Relaxed crystal structures

Ca2CdAs2 (Cmc21), relaxed in PBE:
{"group": "Cmc2_1", "cell": {"a": 4.336, "b": 16.512, "c": 7.23}, "sites": [["Ca", "4a", 0, 0.0334, 0], ["Ca", "4a", 0, 0.2001, 0.3483], ["Cd", "4a", 0, 0.4015, 0.1647], ["As", "4a", 0, 0.1812, 0.7715], ["As", "4a", 0, 0.4352, 0.7883]]}

KCaI3 (Cmcm), relaxed in PBE:
{"group": "Cmcm", "cell": {"a": 4.615, "b": 15.478, "c": 11.751}, "sites": [["K", "4c", 0, 0.2537, 0.25], ["Ca", "4a", 0, 0, 0], ["I", "4c", 0, 0.9275, 0.25], ["I", "8f", 0, 0.366, 0.5566]]}

LiCaCl3 (Cmc21), relaxed in PBE:
{"group": "Cmc2_1", "cell": {"a": 3.986, "b": 20.117, "c": 6.488}, "sites": [["Li", "4a", 0, 0.4511, 0.37], ["Ca", "4a", 0, 0.6674, 0.2802], ["Cl", "4a", 0, 0.1103, 0.0329], ["Cl", "4a", 0, 0.7731, -0.0032], ["Cl", "4a", 0, 0.4433, 0.0152]]}

InGaS3 (Cmc21), relaxed in PBE:
{"group": "Cmc2_1", "cell": {"a": 3.766, "b": 19.57, "c": 6.182}, "sites": [["Ga", "4a", 0, 0.4485, 0.375], ["In", "4a", 0, 0.6827, 0.2819], ["S", "4a", 0, 0.1138, 0.0034], ["S", "4a", 0, 0.7863, 0.028], ["S", "4a", 0, 0.4434, 0.0061]]}

InGaS3 (Cmc21), relaxed in PBE:
{"group": "Cmc2_1", "cell": {"a": 3.807, "b": 21.4, "c": 6.244}, "sites": [["Ga", "4a", 0, 0.1271, 0.635], ["In", "4a", 0, 0.6736, 0.1903], ["S", "4a", 0, 0.1159, 0.9953], ["S", "4a", 0, 0.7774, -0.0514], ["S", "4a", 0, 0.4187, 0.9852]]}

LiBeCl3 (Cmc21), relaxed in PBE:
{"group": "Cmc2_1", "cell": {"a": 3.455, "b": 21.394, "c": 5.989}, "sites": [["Be", "4a", 0, 0.1249, 0.635], ["Li", "4a", 0, 0.6867, 0.1716], ["Cl", "4a", 0, 0.1313, 0.9661], ["Cl", "4a", 0, 0.7907, 0.9734], ["Cl", "4a", 0, 0.4222, 0.0283]]}

LiBeBr3 (Cmc21), relaxed in PBE:
{"group": "Cmc2_1", "cell": {"a": 3.698, "b": 22.681, "c": 6.36}, "sites": [["Be", "4a", 0, 0.1249, 0.635], ["Li", "4a", 0, 0.6838, 0.1797], ["Br", "4a", 0, 0.127, 0.9727], ["Br", "4a", 0, 0.7887, 0.9765], ["Br", "4a", 0, 0.4238, 0.0204]]}

LiBeBrCl2 (Cmc21), relaxed in PBE:
{"group": "Cmc2_1", "cell": {"a": 3.596, "b": 22.261, "c": 6.001}, "sites": [["Be", "4a", 0, 0.1318, 0.635], ["Li", "4a", 0, 0.6875, 0.1752], ["Cl", "4a", 0, 0.1379, 0.9645], ["Cl", "4a", 0, 0.788, 0.9722], ["Br", "4a", 0, 0.4203, 0.0162]]}

LiMgCl3 (Cmc21), relaxed in PBE:
{"group": "Cmc2_1", "cell": {"a": 3.835, "b": 19.784, "c": 6.252}, "sites": [["Li", "4a", 0, 0.1119, 0.635], ["Mg", "4a", 0, 0.6699, 0.2105], ["Cl", "4a", 0, 0.1227, 1.0067], ["Cl", "4a", 0, 0.7734, 0.9401], ["Cl", "4a", 0, 0.4232, 0.9656]]}
